Relaxed point defects in LiIn5S8 (P-42m)

Each is one defect in a periodic cell, named by the atoms that it adds and removes. Nearby atoms may have rearranged, and its site needn't be the most stable one. Unless it was free, the lattice is the bulk crystal's, which may come from another functional.

Li in place of one In atom (In39Li9S64, charge -2), relaxed in r2SCAN+rVV10:
112
Lattice="-11.1255 -11.1255 0 11.1255 -11.1255 0 0 -11.1255 11.216" pbc="T T T"
Li 0.002 -22.235 0.022
Li 0 -16.671 0.022
Li 5.565 -16.672 0.021
Li -5.558 -11.113 0.017
S -1.449 -20.777 1.308
S -4.144 -18.124 1.293
S 1.402 -18.106 1.33
S -7.016 -15.252 1.288
S 4.076 -15.252 1.304
S -1.472 -15.232 1.29
S -9.667 -12.56 1.307
S -4.123 -12.58 1.293
S 1.42 -12.56 1.294
S 6.984 -12.56 1.307
S -6.995 -9.707 1.318
S -1.451 -9.688 1.288
S 4.105 -9.684 1.294
S -4.138 -7.033 1.303
S 1.427 -7.004 1.3
S -1.448 -4.127 1.302
In -2.766 -16.717 2.711
In -5.591 -13.894 2.71
In 0.009 -13.934 2.711
In 5.543 -13.932 2.698
In -2.805 -11.116 2.71
In 2.782 -11.144 2.707
In 8.359 -11.123 2.699
In 5.563 -8.357 2.708
In -0.02 -8.344 2.708
In -2.805 -5.579 2.697
In 2.77 -5.559 2.709
In 0.001 -2.766 2.698
In 2.708 -22.166 2.775
In 0.084 -19.547 2.781
In 5.465 -19.406 2.77
In 2.848 -16.788 2.777
S -1.294 -23.545 4.309
S -4.264 -20.957 4.301
S -6.856 -17.982 4.301
S -1.288 -17.985 4.302
S -9.831 -15.389 4.3
S -4.267 -15.394 4.282
S 1.3 -15.399 4.293
S 6.862 -15.389 4.301
S -6.858 -12.415 4.297
S -1.292 -12.42 4.288
S 4.271 -12.421 4.305
S -4.271 -9.827 4.289
S 1.296 -9.83 4.295
S -1.296 -6.854 4.305
S 1.324 -20.935 4.365
S 4.257 -18.002 4.362
In -2.78 -25.032 5.61
In 2.78 -25.009 5.604
In -2.761 -19.471 5.606
Li 2.783 -19.461 5.602
In 8.321 -19.469 5.603
In -2.783 -13.908 5.599
In 2.781 -13.927 5.604
In 2.78 -8.344 5.605
S 4.242 -20.936 6.846
S 1.307 -18 6.846
S -1.296 -26.518 6.929
S -4.27 -23.545 6.923
S 1.296 -23.541 6.915
S -6.86 -20.954 6.915
S -1.292 -20.951 6.919
S -9.832 -17.981 6.911
S -4.266 -17.981 6.906
S 6.851 -17.985 6.912
S -6.859 -15.387 6.91
S -1.298 -15.39 6.907
S 4.262 -15.398 6.916
S -4.267 -12.42 6.902
S 1.292 -12.422 6.905
S -1.301 -9.828 6.909
In 2.855 -22.166 8.436
In 5.476 -19.548 8.433
In 0.099 -19.408 8.436
In 2.715 -16.788 8.433
In -0.004 -30.607 8.503
In -2.799 -27.841 8.501
In 2.791 -27.809 8.503
In -5.575 -25.061 8.5
In 0.025 -25.02 8.502
In 5.561 -25.019 8.512
In -8.347 -22.268 8.503
In -2.758 -22.24 8.501
In 8.329 -22.248 8.512
In -5.545 -19.47 8.503
In -2.757 -16.706 8.512
In 0.018 -13.933 8.512
S -1.418 -29.246 9.919
S -4.091 -26.355 9.922
S 1.454 -26.374 9.924
S -6.982 -23.682 9.917
S -1.439 -23.703 9.919
S 4.107 -23.685 9.903
S -9.667 -20.804 9.915
S -4.109 -20.809 9.922
S 1.435 -20.83 9.891
S 7.013 -20.776 9.904
S -1.42 -18.158 9.905
S -6.987 -18.125 9.912
S 4.161 -18.103 9.882
S -4.109 -15.249 9.907
S 1.49 -15.249 9.905
S -1.418 -12.556 9.903
Li 0 -22.238 11.194
Li 5.565 -22.237 11.19
Li 0.004 -16.675 11.189
Li 5.565 -16.673 11.192
